Relaxed structures: I4/mcm W5Si3(100) on P41212 Ti5Si4(001)

2 cells of W5Si3(100) on 2 of Ti5Si4(001), with [001] along [110]; the film is strained by −1.6% and −4.1% in the plane and +2.3% along its normal. The learned potential PET-MAD placed the film on the substrate, for up to three pairs of terminations. DFT then relaxed up to 6 Å on each side of the interface, with the rest of the substrate held and the rest of the film rigid, and the same atoms of each slab alone.

The interface (68 Si, 40 Ti and 60 W atoms), relaxed in r2SCAN+rVV10:
168
Lattice="6.6787 6.6787 0 -6.6787 6.6787 0 0 0 40.32" pbc="T T F"
Si -1.523 2.876 6.817
Si -1.523 9.555 6.817
Ti -3.345 7.693 6.905
Ti 3.333 7.693 6.905
Si -5.164 5.889 7.196
Si 1.514 5.889 7.196
Ti -0.052 1.047 7.659
Ti -3.32 4.354 7.723
Ti 3.359 4.354 7.723
Ti -0.052 7.725 7.659
Si 1.943 2.44 8.373
Si -1.94 6.331 8.443
Si 4.739 6.331 8.443
Si 1.943 9.119 8.373
Ti -0.025 4.37 8.715
Ti -0.026 11.049 8.715
Ti -2.202 8.864 9.232
Ti 4.477 8.864 9.232
Ti -4.337 6.73 9.672
Ti 2.342 6.73 9.672
Si 0.281 2.024 9.997
Si 0.281 8.703 9.997
Si -2.374 4.701 10.134
Si 4.305 4.701 10.134
Ti 2.358 3.323 10.73
Ti 2.358 10.002 10.73
Ti -0.988 6.707 10.781
Ti 5.69 6.707 10.781
Si 0.943 5.302 11.307
Si 0.943 11.981 11.307
Si -3.032 8.018 11.5
Si 3.647 8.018 11.5
Ti -1.033 3.322 11.865
Ti -1.033 10.001 11.865
Ti 1.143 1.143 12.255
Ti 1.143 7.822 12.255
Ti -3.357 5.646 12.644
Ti 3.322 5.646 12.644
Si 1.376 3.671 13.013
Si -1.353 7.653 13.138
Si 1.376 10.378 13.054
Si 5.293 7.583 13.174
Ti -0.017 5.633 13.763
Ti 3.317 9.004 13.761
Ti -0.042 12.311 13.806
Ti -3.42 8.953 13.876
Si -2.032 4.25 14.364
Si -2.028 10.911 14.411
Si 2.024 6.971 14.467
Si -4.795 6.96 14.635
Ti 0.025 2.385 14.707
Ti 0.078 9.05 14.813
Ti 2.116 4.501 15.357
Ti -2.202 6.606 15.351
Ti 2.125 11.212 15.502
Ti 4.296 6.537 15.702
Si -0.538 4.762 16.181
Si -4.614 8.718 16.242
Si 2.731 8.729 16.212
Si -0.393 11.341 16.249
Si -1.525 2.218 16.656
Ti 1.166 6.678 16.738
Ti -2.548 9.939 16.844
Ti 0.202 0.372 16.939
Si -0.91 7.988 16.87
Si -3.816 6.386 17.147
Ti 0.874 9.532 17.639
Ti 0.882 3.605 17.915
Ti -2.81 4.133 17.903
Si 2.957 5.434 17.903
Ti -0.691 6.028 18.503
Ti 3.795 7.814 18.488
W -1.333 11.551 18.706
W -4.577 8.085 18.82
W 1.333 12.011 18.75
W -1.827 8.653 19.024
Si -0.344 0.508 19.591
Si 3.002 3.723 19.631
Si -2.947 6.256 19.651
Si 0.276 9.757 19.944
W 0.691 2.756 20.636
W 3.985 6.072 20.603
W 2.644 10.664 20.559
W -0.704 7.406 20.885
Si -1.694 3.399 21.119
Si -0.01 5.063 21.162
Si 1.658 6.731 21.212
Si 3.318 8.39 21.202
W -4.985 6.705 21.358
W -3.347 8.395 21.438
W -0.062 11.818 21.406
W -1.732 10.132 21.472
W -1.017 1.079 22.096
W 2.307 4.408 22.138
W -2.38 5.698 22.196
W 1.025 9.066 22.236
Si 1.334 2.011 23.019
Si -4.748 4.761 23.015
Si 4.68 5.417 23.063
Si -1.41 8.156 23.122
W -3.008 3.068 23.531
W -0.369 3.746 23.538
W 0.311 6.382 23.547
W 2.965 7.097 23.543
W -6.376 6.436 24.094
W -3.685 7.06 24.112
W -3.069 9.784 24.126
W -0.343 10.422 24.108
Si -1.41 1.451 24.633
Si 1.919 4.793 24.65
Si -1.969 5.354 24.665
Si 1.364 8.699 24.684
W 0.985 2.397 25.538
W -4.367 4.415 25.542
W 4.324 5.736 25.538
W -1.028 7.755 25.542
W -1.695 3.402 26.298
W -0.024 5.071 26.301
Si -5.033 6.745 26.299
W 1.645 6.742 26.298
Si -3.363 8.415 26.299
W 3.316 8.411 26.301
Si -1.693 10.085 26.299
Si -0.024 11.754 26.299
W -0.684 0.728 27.061
W 2.655 4.067 27.061
W -2.699 6.084 27.057
W 0.64 9.423 27.057
Si 0.27 3.105 27.946
Si -3.657 3.701 27.944
Si 3.609 6.445 27.946
Si -0.318 7.04 27.944
W -5.358 5.404 28.467
W -4.702 8.087 28.47
W -2.019 8.744 28.467
W -1.362 11.426 28.47
W -2.066 2.109 29.075
W -1.318 4.702 29.072
W 1.273 5.449 29.075
W 2.021 8.042 29.072
Si -0.332 0.375 29.491
Si 3.008 3.714 29.491
Si -3.052 6.433 29.489
Si 0.288 9.772 29.489
W 0.614 2.77 30.445
W -3.996 4.04 30.441
W 3.954 6.109 30.445
W -0.656 7.379 30.441
W -5.03 6.745 31.121
W -3.359 8.413 31.117
W -1.691 10.084 31.121
W -0.019 11.752 31.117
Si -1.692 3.404 31.504
Si -0.024 5.072 31.505
Si 1.647 6.743 31.504
Si 3.315 8.412 31.505
W -0.98 1.021 31.848
W 2.359 4.361 31.848
W -2.401 5.786 31.845
W 0.938 9.125 31.845
Si 1.204 2.179 32.892
Si -4.582 4.628 32.885
Si 4.544 5.519 32.892
Si -1.242 7.967 32.885
W -6.304 6.354 33.555
W -3.744 7.136 33.553
W -2.964 9.693 33.555
W -0.405 10.475 33.553

The strained slab of I4/mcm W5Si3(100) alone (36 Si and 60 W atoms), relaxed in r2SCAN+rVV10:
96
Lattice="6.6787 6.6787 0 -6.6787 6.6787 0 0 0 28" pbc="T T F"
W -5.378 5.397 6.738
W -4.682 8.041 6.737
W -2.038 8.736 6.738
W -1.343 11.38 6.738
Si -0.475 0.494 7.27
Si 2.865 3.833 7.27
Si -2.906 6.265 7.27
Si 0.433 9.604 7.27
W 0.671 2.688 8.434
W -4.052 4.072 8.435
W 4.01 6.027 8.434
W -0.713 7.411 8.435
Si -1.691 3.38 8.835
Si -0.021 5.05 8.837
Si 1.649 6.719 8.835
Si 3.318 8.389 8.837
W -5.03 6.719 9.112
W -3.36 8.389 9.112
W -1.69 10.059 9.112
W -0.021 11.728 9.112
W -1.033 1.052 9.833
W 2.307 4.391 9.833
W -2.349 5.708 9.834
W 0.991 9.047 9.834
Si 1.357 2.002 10.775
Si -4.738 4.758 10.776
Si 4.697 5.341 10.775
Si -1.399 8.098 10.776
W -3.008 3.028 11.227
W -0.373 3.731 11.226
W 0.331 6.367 11.227
W 2.966 7.071 11.226
W -6.385 6.405 11.803
W -3.675 7.034 11.804
W -3.046 9.744 11.803
W -0.335 10.374 11.804
Si -1.41 1.428 12.353
Si 1.929 4.767 12.353
Si -1.971 5.332 12.352
Si 1.368 8.671 12.352
W 0.986 2.372 13.238
W -4.366 4.391 13.242
W 4.325 5.711 13.238
W -1.027 7.73 13.242
W -1.693 3.378 13.998
W -0.023 5.046 14.002
Si -5.032 6.721 14
W 1.646 6.717 13.998
Si -3.362 8.39 14
W 3.317 8.386 14.002
Si -1.692 10.06 14
Si -0.023 11.729 14
W -0.683 0.703 14.761
W 2.656 4.043 14.761
W -2.698 6.059 14.757
W 0.641 9.399 14.757
Si 0.271 3.081 15.646
Si -3.656 3.676 15.645
Si 3.61 6.42 15.646
Si -0.317 7.016 15.645
W -5.357 5.38 16.167
W -4.701 8.062 16.17
W -2.018 8.719 16.167
W -1.362 11.401 16.17
W -2.065 2.085 16.775
W -1.317 4.678 16.773
W 1.274 5.424 16.775
W 2.022 8.017 16.773
Si -0.331 0.35 17.191
Si 3.009 3.69 17.191
Si -3.051 6.408 17.189
Si 0.289 9.747 17.189
W 0.615 2.745 18.145
W -3.995 4.015 18.141
W 3.955 6.084 18.145
W -0.655 7.354 18.141
W -5.029 6.72 18.821
W -3.358 8.388 18.817
W -1.69 10.059 18.821
W -0.018 11.728 18.817
Si -1.691 3.379 19.204
Si -0.023 5.048 19.205
Si 1.648 6.718 19.204
Si 3.316 8.387 19.205
W -0.979 0.996 19.548
W 2.36 4.336 19.548
W -2.4 5.761 19.545
W 0.939 9.1 19.545
Si 1.206 2.155 20.593
Si -4.581 4.603 20.585
Si 4.545 5.494 20.593
Si -1.241 7.942 20.585
W -6.303 6.329 21.256
W -3.743 7.111 21.254
W -2.963 9.668 21.256
W -0.404 10.451 21.254

The interface (68 Si, 40 Ti and 60 W atoms), relaxed in r2SCAN+rVV10:
168
Lattice="6.6787 6.6787 0 -6.6787 6.6787 0 0 0 40.32" pbc="T T F"
Si -5.188 5.889 6.718
Si 1.491 5.889 6.718
Ti -0.103 0.994 7.027
Ti -0.103 7.673 7.027
Ti -3.391 4.314 7.102
Ti 3.288 4.314 7.102
Si 1.992 2.284 7.611
Si 1.992 8.963 7.611
Si -2.076 6.37 7.698
Si 4.603 6.37 7.698
Ti -0.01 4.422 8.235
Ti -0.01 11.101 8.235
Ti -2.178 2.222 8.506
Ti -2.178 8.901 8.506
Ti -4.351 6.715 9.063
Ti 2.328 6.715 9.063
Si 0.287 2.022 9.298
Si 0.287 8.701 9.298
Si -2.38 4.702 9.441
Si 4.299 4.702 9.441
Ti 2.348 3.311 10.022
Ti 2.348 9.99 10.022
Ti -1.004 6.71 10.081
Ti 5.675 6.71 10.081
Si 0.927 5.298 10.657
Si 0.927 11.976 10.657
Si -3.023 8.033 10.816
Si 3.656 8.033 10.816
Ti -1.04 3.318 11.182
Ti -1.04 9.996 11.182
Ti 1.143 1.149 11.583
Ti 1.143 7.827 11.583
Ti -3.357 5.646 11.966
Ti 3.322 5.646 11.966
Si 1.33 3.642 12.343
Si 1.33 10.321 12.343
Si -1.374 7.63 12.514
Si 5.304 7.63 12.514
Ti 0.016 5.683 13.037
Ti 3.314 9.029 13.121
Ti 0.022 12.362 13.07
Ti -3.377 9.017 13.182
Si -1.991 4.298 13.681
Si -1.963 10.956 13.661
Si 2.011 6.974 13.796
Si -4.676 6.988 13.872
Ti 0.005 2.302 14.237
Ti 0.013 9.011 14.208
Ti -4.473 4.491 14.624
Ti 2.174 4.457 14.653
Ti 4.422 6.681 14.851
Ti -2.294 6.714 15.005
Si -0.388 4.771 15.321
Si -0.293 11.376 15.395
Si 2.377 8.691 15.497
Si -4.339 8.711 15.642
Ti 1.054 6.627 16.077
Ti -2.25 9.985 16.11
Ti -2.283 3.322 16.172
Ti -5.648 6.633 16.26
Si 3.202 5.484 16.713
Si -1.155 1.171 16.821
Si -0.843 8.009 16.848
Si 0.275 3.068 16.887
Si -3.593 5.325 16.898
Ti 0.962 10.069 17.271
Ti -0.762 5.517 17.731
Ti -3.269 7.747 17.8
Ti -1.188 12.13 17.762
Ti 2.911 7.691 17.859
Ti 2.3 3.764 18.261
Si -1.545 9.673 18.606
W 0.708 1.359 18.844
W -5.244 5.49 18.902
W -1.846 2.088 19.061
W -2.682 4.663 19.11
Si 2.184 9.546 19.683
Si -0.104 3.886 19.773
Si 5.68 6.424 20.016
Si -3.615 7.032 20.099
W -0.106 10.677 20.508
W 2.031 2.665 20.797
W 3.382 7.417 20.832
W -1.348 6.012 20.881
Si 2.688 5.039 21.233
Si 1.019 6.711 21.243
Si -0.646 8.372 21.311
Si -2.335 10.042 21.375
W -0.58 1.769 21.576
W -2.313 3.363 21.564
W -4.083 4.924 21.55
W -5.677 6.671 21.603
W 0.374 4.383 22.314
W 4.993 5.662 22.326
W 1.654 9.043 22.258
W -2.947 7.722 22.381
Si 1.349 1.971 23.209
Si -2.074 5.315 23.205
Si 4.083 8.064 23.183
Si 0.663 11.378 23.159
W 3.008 3.719 23.68
W 2.338 6.37 23.672
W -0.31 7.015 23.683
W -0.997 9.681 23.69
W -0.968 3.05 24.261
W -4.323 6.351 24.252
W 6.327 7.015 24.257
W 2.994 10.323 24.261
Si 0.739 4.754 24.802
Si 4.628 5.309 24.803
Si -2.609 8.076 24.827
Si 1.287 8.638 24.782
W 1.677 2.348 25.68
W -1.663 5.688 25.68
W 3.689 7.706 25.684
W 0.35 11.046 25.684
Si -0.654 1.688 26.442
Si -2.324 3.358 26.442
Si -3.993 5.027 26.442
W 2.686 5.023 26.443
Si -5.663 6.697 26.442
W 1.017 6.693 26.44
W -0.654 8.362 26.443
W -2.322 10.033 26.44
W 0.007 4.019 27.203
W 5.361 6.035 27.199
W -3.333 7.358 27.203
W 2.022 9.375 27.199
Si 2.392 3.057 28.088
Si -0.947 6.396 28.088
Si 2.979 6.992 28.086
Si -0.36 10.332 28.086
W 0.685 1.36 28.612
W -1.998 2.017 28.609
W -2.654 4.699 28.612
W -5.338 5.356 28.609
W 3.98 4.654 29.215
W 1.388 5.401 29.217
W 0.641 7.993 29.215
W -1.951 8.74 29.217
Si -0.346 3.666 29.633
Si 5.714 6.384 29.631
Si -3.685 7.006 29.633
Si 2.374 9.724 29.631
W 2.047 2.721 30.587
W -1.292 6.061 30.587
W 3.318 7.331 30.583
W -0.021 10.67 30.583
W -0.658 1.686 31.259
W -2.326 3.357 31.263
W -3.998 5.026 31.259
W -5.665 6.697 31.263
Si 2.686 5.024 31.647
Si 1.015 6.695 31.646
Si -0.653 8.364 31.647
Si -2.325 10.034 31.646
W 0.302 4.312 31.99
W 5.063 5.737 31.987
W -3.037 7.652 31.99
W 1.724 9.077 31.987
Si 1.457 2.131 33.034
Si -1.882 5.471 33.034
Si 3.904 7.919 33.027
Si 0.565 11.258 33.027
W -0.273 0.409 33.696
W -1.052 2.966 33.697
W -3.612 3.748 33.696
W -4.392 6.305 33.697

The interface (68 Si, 40 Ti and 60 W atoms), relaxed in r2SCAN+rVV10:
168
Lattice="6.6787 6.6787 0 -6.6787 6.6787 0 0 0 40.32" pbc="T T F"
Ti 2.132 4.404 6.756
Ti 2.132 11.082 6.756
Si -0.348 4.856 7.214
Si -0.348 11.535 7.214
Ti -2.399 6.627 7.331
Ti 4.28 6.627 7.331
Si -4.144 8.606 7.532
Si 2.535 8.606 7.532
Ti -2.258 3.427 8.084
Ti -2.258 10.106 8.084
Ti -5.616 6.709 8.186
Ti 1.062 6.709 8.186
Si -0.939 1.372 8.803
Si -0.939 8.051 8.803
Si -3.679 5.273 8.937
Si 3 5.273 8.937
Ti 1.043 3.377 9.197
Ti 1.043 10.056 9.197
Ti -1.138 5.537 9.658
Ti -1.138 12.216 9.658
Ti -3.3 7.701 10.084
Ti 3.379 7.701 10.084
Si -1.327 3.057 10.435
Si -1.327 9.735 10.435
Si -5.309 5.729 10.611
Si 1.37 5.729 10.611
Ti -0.024 0.992 11.162
Ti -0.024 7.671 11.162
Ti -3.312 4.324 11.254
Ti 3.367 4.324 11.254
Si 1.964 2.391 11.757
Si 1.964 9.07 11.757
Si -2 6.374 11.934
Si 4.679 6.374 11.934
Ti -0.017 4.372 12.313
Ti -0.017 11.051 12.313
Ti -2.196 2.196 12.702
Ti -2.196 8.875 12.702
Ti -4.343 6.707 13.126
Ti 2.342 6.695 13.12
Si 0.369 1.933 13.429
Si 0.393 8.608 13.518
Si -2.41 4.741 13.609
Si 4.27 4.739 13.598
Ti 2.309 3.365 14.159
Ti 2.333 10.053 14.221
Ti -1.006 6.694 14.293
Ti 5.637 6.733 14.283
Si 0.923 12.046 14.826
Si 1.056 5.455 14.982
Si -3.062 8.09 15.033
Si 3.59 8.059 15.016
Ti -0.983 3.21 15.051
Ti -0.946 10.055 15.099
Ti 1.124 1.152 15.812
Ti 3.526 5.453 16.058
Ti -3.405 5.722 16.082
Ti 1.211 7.872 16.161
Si 1.334 3.618 16.433
Si -0.874 5.061 16.643
Si -1.388 7.587 16.638
Si 5.321 7.835 16.606
Si 1.382 10.438 16.617
Ti -2.904 3.153 17.173
Ti -0.189 12.439 17.349
Ti -3.45 9.099 17.584
Ti -0.906 10.066 17.664
Ti 1.418 5.551 18.014
Si 3.4 7.267 17.997
Ti -0.19 2.867 18.288
Si -5.169 7.311 18.317
Si 3.897 4.794 18.661
W -4.376 4.821 18.857
W -1.696 5.496 18.888
W 1.663 8.847 18.89
W -0.926 8.017 19.005
Si -2.549 3.115 19.733
Si -3.326 7.325 19.779
Si -0.015 10.674 19.883
Si 0.69 6.496 20.066
W -2.307 9.588 20.626
W -0.307 4.206 20.73
W -5.63 6.239 20.688
W 3.033 7.451 20.652
Si 0.356 1.874 21.212
Si 2.035 3.519 21.264
Si 3.715 5.182 21.335
Si 5.383 6.858 21.256
W -2.983 5.176 21.438
W 2.048 10.178 21.44
W -1.346 6.878 21.581
W 0.351 8.543 21.552
W -1.986 2.493 22.207
W -3.999 7.886 22.221
W 1.407 5.818 22.328
W -0.642 11.232 22.272
Si -1.03 4.865 23.126
Si -4.932 5.472 23.108
Si 2.339 8.221 23.109
Si -1.623 8.858 23.127
W 0.035 0.504 23.618
W 0.69 3.166 23.616
W 4.049 6.531 23.646
W 3.355 3.852 23.651
W -3.298 3.824 24.179
W -2.667 6.527 24.197
W 0.032 7.173 24.208
W 0.69 9.867 24.199
Si -1.58 2.123 24.72
Si -4.372 8.237 24.728
Si -1.023 11.577 24.745
Si 1.747 5.46 24.77
W -0.642 4.519 25.624
W -5.308 5.839 25.62
W 2.697 7.858 25.624
W -1.969 9.179 25.62
W 0.362 1.835 26.384
W 2.03 3.506 26.381
Si -2.978 5.178 26.382
W 3.701 5.175 26.384
Si -1.308 6.848 26.382
W 5.37 6.845 26.381
Si 0.362 8.518 26.382
Si 2.031 10.188 26.382
W -2.314 2.848 27.14
W 1.026 6.187 27.14
W -3.638 7.51 27.144
W -0.299 10.849 27.144
Si 0.068 3.804 28.027
Si -6.023 6.548 28.029
Si 3.407 7.144 28.027
Si -2.684 9.887 28.029
W -1.633 5.508 28.55
W 1.706 8.847 28.55
W -4.316 4.851 28.553
W -0.977 8.19 28.553
W -0.933 1.466 29.155
W 1.659 2.213 29.158
W 2.406 4.805 29.155
W 4.998 5.552 29.158
Si -2.666 3.196 29.572
Si 0.673 6.536 29.572
Si -3.285 7.157 29.574
Si 0.054 10.496 29.574
W -0.271 4.143 30.524
W -5.679 6.212 30.528
W 3.069 7.482 30.524
W -2.34 9.552 30.528
W -2.973 5.177 31.2
W -1.305 6.848 31.203
W 0.366 8.516 31.2
W 2.034 10.187 31.203
Si 0.361 1.836 31.588
Si 2.033 3.507 31.587
Si 3.701 5.176 31.588
Si 5.372 6.846 31.587
W -2.016 2.549 31.927
W 1.324 5.889 31.927
W -3.934 7.803 31.931
W -0.595 11.142 31.931
Si -0.857 4.731 32.967
Si -5.089 5.622 32.975
Si 2.482 8.07 32.967
Si -1.749 8.961 32.975
W -3.358 3.9 33.636
W -2.579 6.457 33.638
W -0.019 7.239 33.636
W 0.76 9.796 33.638
